Relaxed structures: GaP/GaAs0.4375P0.5625 on GaAs0.5625P0.4375(001)

Each layer is strained to the substrate's lattice, and an alloy is one quasirandom cell.

Bulk GaP, strained in its (001) plane (GaP), relaxed in r2SCAN+rVV10:
{"group": "I-4m2", "cell": {"a": 3.929, "c": 5.323}, "sites": [["Ga", "2a", 0, 0, 0], ["P", "2d", 0, 0.5, 0.75]]}

A superlattice of the two layers (9 As, 48 Ga and 39 P atoms), relaxed in r2SCAN:
96
Lattice="7.8588 0 0 0 7.8588 0 0 0 32.4708" pbc="T T T"
Ga 3.927 7.855 0.636
Ga 3.938 3.933 0.651
Ga 7.851 3.966 0.682
Ga 0.002 7.821 0.663
P 1.972 3.936 1.99
P 5.887 3.936 2.005
P 1.972 7.851 1.986
P 5.888 7.851 1.984
Ga 1.966 1.964 3.317
Ga 5.894 1.96 3.32
Ga 1.974 5.894 3.331
Ga 5.885 5.898 3.335
P 0.001 1.963 4.653
P 3.929 1.963 4.655
P 0.001 5.895 4.656
P 3.929 5.896 4.672
Ga 0.001 0.001 5.991
Ga 3.929 0.003 5.997
Ga 0 3.928 5.989
Ga 3.93 3.926 5.995
P 1.964 0.001 7.327
P 5.895 0.001 7.327
P 1.964 3.928 7.327
P 5.896 3.928 7.327
Ga 1.964 1.963 8.662
Ga 5.895 1.964 8.663
Ga 1.965 5.895 8.66
Ga 5.895 5.894 8.662
P 0.001 1.963 9.995
P 3.929 1.963 9.997
P 0.001 5.895 9.997
P 3.928 5.895 9.997
Ga 0 0.001 11.334
Ga 3.93 0 11.336
Ga 0.004 3.928 11.326
Ga 3.926 3.929 11.329
P 1.963 0.002 12.673
P 5.896 0.001 12.673
P 1.963 3.927 12.669
P 5.896 3.927 12.652
Ga 1.965 1.965 14.014
Ga 5.893 1.976 14.002
Ga 1.958 5.893 14.003
Ga 5.901 5.882 13.991
P 3.935 1.974 15.344
P 7.853 1.974 15.344
P 3.935 5.884 15.322
P 7.854 5.885 15.343
Ga 3.968 7.846 16.644
Ga 7.819 0.001 16.66
Ga 0.002 3.929 16.699
Ga 3.928 3.942 16.686
P 1.972 3.937 18.044
P 5.888 3.936 18.022
As 1.971 7.854 18.042
P 5.887 7.852 18.021
Ga 5.856 1.966 19.343
Ga 2.007 2.008 19.411
Ga 1.965 5.854 19.439
Ga 5.892 5.892 19.373
P 3.956 1.972 20.748
P 3.952 5.888 20.744
P 7.834 5.887 20.747
As 7.837 1.97 20.767
Ga 3.982 3.933 22.088
Ga 7.804 3.983 22.142
Ga 7.812 7.803 22.134
Ga 3.974 7.855 22.081
As 1.98 3.946 23.494
P 5.876 3.946 23.495
As 1.98 7.842 23.495
P 5.877 7.843 23.495
Ga 5.889 1.972 24.811
Ga 1.965 1.965 24.899
Ga 2.019 5.894 24.948
Ga 5.846 5.887 24.86
As 3.954 1.973 26.288
As 7.83 1.973 26.287
P 3.958 5.887 26.287
As 7.836 5.888 26.286
Ga 7.846 3.933 27.737
Ga 3.945 3.982 27.69
Ga 3.984 7.808 27.653
Ga 7.8 7.858 27.703
P 1.982 3.948 29.041
As 1.98 7.845 29.041
P 5.879 3.945 29.065
P 5.875 7.843 29.068
Ga 2.023 2.011 30.396
Ga 5.837 1.968 30.376
Ga 5.891 5.89 30.43
Ga 1.966 5.853 30.45
P 3.935 1.974 31.776
As 7.855 1.973 31.753
P 3.933 5.886 31.776
P 7.854 5.884 31.775
